Relaxed surfaces of Cd2Si2As3P (C2)

Miller indices refer to the conventional cell with roughly a = 12.4 Å, b = 5.9 Å, c = 5.9 Å, beta = 117.9°. A slab's termination, or an adsorbate's site, needn't be the most stable one. Unless it was free, the lattice is the bulk crystal's, which may come from another functional.

A (11-1) slab (9 As, 6 Cd, 3 P and 6 Si atoms), relaxed in r2SCAN with the first 8 atoms held:
24
Lattice="6.7916 0 0 -1.7802 6.6023 0 0 0 25.0656" pbc="T T F"
As 0.787 5.605 11.334
Cd 3.254 6.535 11.415
Si 0.732 3.251 11.526
As 5.275 2.554 11.659
P 1.884 2.591 13.362
Cd 1.591 0.042 13.561
Si 4.047 3.242 13.555
As 4.163 5.597 13.731
As 5.005 2.35 6.823
As 0.918 6.085 7.361
Cd 0.416 3.47 7.687
Si 4.832 0.368 7.867
P 4.425 5.827 9.191
Cd 4.202 3.213 9.281
Si -0.204 6.545 9.386
As 1.725 2.29 9.63
As 5.043 2.307 15.46
Cd 0.763 3.111 15.662
Si 3.192 6.56 15.684
As 0.951 5.787 15.837
Si 1.286 0.368 17.219
Cd 3.699 3.52 17.377
P 4.268 6.074 17.59
As 1.471 2.385 18.204

A (101) slab (18 As, 12 Cd, 6 P and 12 Si atoms), relaxed in r2SCAN:
48
Lattice="5.882 0 0 0 15.8416 0 0 0 24.6548" pbc="T T F"
As 4.51 10.039 6.826
As 4.892 14.448 7.06
P 4.128 6.425 7.188
As 4.581 2.766 7.398
Cd 3.447 12.347 7.639
Cd 3.231 0.469 7.811
Si 3.356 8.414 7.833
Si 3.283 4.568 8.025
Cd 5.832 6.594 9.166
Cd 5.678 10.575 9.224
Si 5.816 14.536 9.181
P 1.184 0.608 9.329
As 1.406 4.432 9.3
Si 5.88 2.512 9.358
As 1.647 8.596 9.4
As 1.43 12.67 9.377
As 4.405 14.443 11.121
Cd 2.825 0.723 11.32
P 4.08 10.681 11.284
Si 2.891 12.629 11.268
As 4.621 2.71 11.36
As 4.391 6.9 11.405
Si 2.908 8.74 11.399
Cd 2.901 4.727 11.523
Cd 5.842 10.815 13.132
As 1.45 8.642 13.249
Si 5.849 6.802 13.256
As 1.68 12.832 13.294
Cd 5.766 14.819 13.334
Si 5.832 2.912 13.387
P 1.139 4.861 13.371
As 1.464 1.099 13.534
As 4.371 2.872 15.278
As 4.588 6.946 15.255
Si 2.939 13.03 15.297
P 4.125 14.934 15.326
Cd 2.737 4.967 15.431
As 4.347 11.11 15.354
Si 2.875 1.006 15.473
Cd 2.891 8.948 15.489
Si 0.342 10.974 16.63
Si 0.415 7.128 16.822
Cd 0.29 15.073 16.843
Cd 0.506 3.195 17.016
As 1.64 12.776 17.257
P 1.187 9.117 17.466
As 1.951 1.094 17.595
As 1.569 5.503 17.829

A (11-1) slab (9 As, 6 Cd, 3 P and 6 Si atoms), relaxed in r2SCAN with the first 8 atoms held:
24
Lattice="6.7916 0 0 -1.7802 6.6023 0 0 0 25.1087" pbc="T T F"
P 1.884 2.591 11.334
Cd 1.591 0.042 11.532
Si 4.047 3.242 11.527
As 4.163 5.597 11.703
As 5.032 2.298 13.45
Cd 0.706 3.228 13.531
Si 3.197 6.547 13.642
As 0.948 5.85 13.775
P 4.328 5.936 6.936
As 1.42 2.354 7.408
Cd 3.818 3.565 7.712
Si 1.11 0.044 7.857
As 0.858 5.625 9.274
Cd 3.361 6.545 9.305
Si 0.737 3.256 9.48
As 5.279 2.554 9.651
P 4.355 5.875 15.456
Si -0.28 6.547 15.693
Cd 4.194 3.316 15.808
As 1.687 2.314 15.853
Cd 4.658 0.193 17.336
Si 0.163 3.352 17.264
As 0.468 5.644 17.737
As 5.098 2.607 18.279

A (30-1) slab (18 As, 12 Cd, 6 P and 12 Si atoms), relaxed in r2SCAN:
48
Lattice="5.882 0 0 0 16.0008 0 0 0 24.5698" pbc="T T F"
As 4.448 10.755 6.861
As 4.805 14.42 7.085
P 4.044 6.411 7.165
As 4.353 2.132 7.408
Cd 5.583 4.499 7.739
Cd 5.46 8.444 7.696
Si 5.601 12.38 7.882
Si 5.696 0.355 8.006
Si 3.16 6.307 9.166
Cd 3.109 10.307 9.176
Cd 3.045 14.161 9.155
As 1.697 0.419 9.254
As 1.829 4.322 9.284
Si 3.085 2.356 9.382
As 1.613 8.126 9.406
P 1.336 12.253 9.409
As 4.525 6.331 11.13
P 4.271 2.174 11.303
Cd 0.101 4.125 11.307
Si 0.186 8.123 11.313
As 4.793 10.131 11.279
Si 0.175 12.131 11.349
Cd 0.048 0.203 11.369
As 4.546 13.95 11.358
Cd 2.989 9.949 13.2
As 1.605 12.203 13.212
Si 3.116 14.021 13.221
As 1.852 0.021 13.291
Si 3.127 2.029 13.257
Cd 3.042 6.027 13.263
P 1.33 7.977 13.267
As 1.585 3.82 13.44
As 4.554 2.025 15.163
Si 0.144 7.796 15.187
P 4.277 13.899 15.161
As 4.77 5.83 15.286
As 4.638 9.733 15.316
Si 0.219 3.845 15.403
Cd 0.104 11.991 15.415
Cd 0.168 15.846 15.394
Si 2.755 9.797 16.564
Si 2.66 13.772 16.688
Cd 2.642 5.652 16.831
Cd 2.519 1.708 16.874
As 1.412 8.02 17.162
P 1.103 3.74 17.404
As 1.864 11.732 17.484
As 1.507 15.397 17.709

A (210) slab (18 As, 12 Cd, 6 P and 12 Si atoms), relaxed in r2SCAN with the first 16 atoms held:
48
Lattice="5.8401 0 0 0.1085 15.9825 0 0 0 24.6887" pbc="T T F"
P 2.92 7.409 11.172
Cd 4.473 13.601 11.294
Si 4.369 1.624 11.394
As 3.121 3.625 11.374
Si 4.337 5.65 11.361
Cd 4.341 9.546 11.359
As 2.719 11.624 11.365
As 2.974 15.786 11.526
P 5.786 1.583 13.163
Cd 1.499 7.775 13.285
Cd 1.367 3.719 13.35
As 5.584 5.798 13.356
Si 1.503 11.78 13.385
As 0.256 13.781 13.365
Si 1.471 15.806 13.352
As 5.84 9.959 13.517
P 2.82 3.018 6.978
As 2.394 7.316 7.137
As 3.191 15.314 7.127
As 2.803 11.625 7.433
Cd 3.884 5.254 7.712
Cd 4.014 9.243 7.763
Si 3.872 1.402 7.864
Si 4.134 13.405 8.058
Cd 1.537 3.497 9.22
P 0.14 13.299 9.208
Si 1.571 7.446 9.299
Cd 1.547 15.432 9.287
As 5.608 1.481 9.405
As 0.243 9.435 9.359
Si 1.458 11.436 9.372
As 5.837 5.646 9.496
P 2.921 11.737 15.183
Cd 4.417 1.875 15.346
As 2.731 15.925 15.325
Si 4.357 6.011 15.366
As 3.103 7.984 15.38
Si 4.402 9.993 15.445
As 2.967 4.076 15.484
Cd 4.42 13.821 15.479
Si 1.035 4.039 16.669
Si 0.899 0.078 16.88
Cd 0.981 8.137 16.931
Cd 1.032 12.098 16.929
P 5.668 5.803 17.177
As 0.077 2.132 17.603
As 5.28 10.121 17.586
As 5.736 14.354 17.803
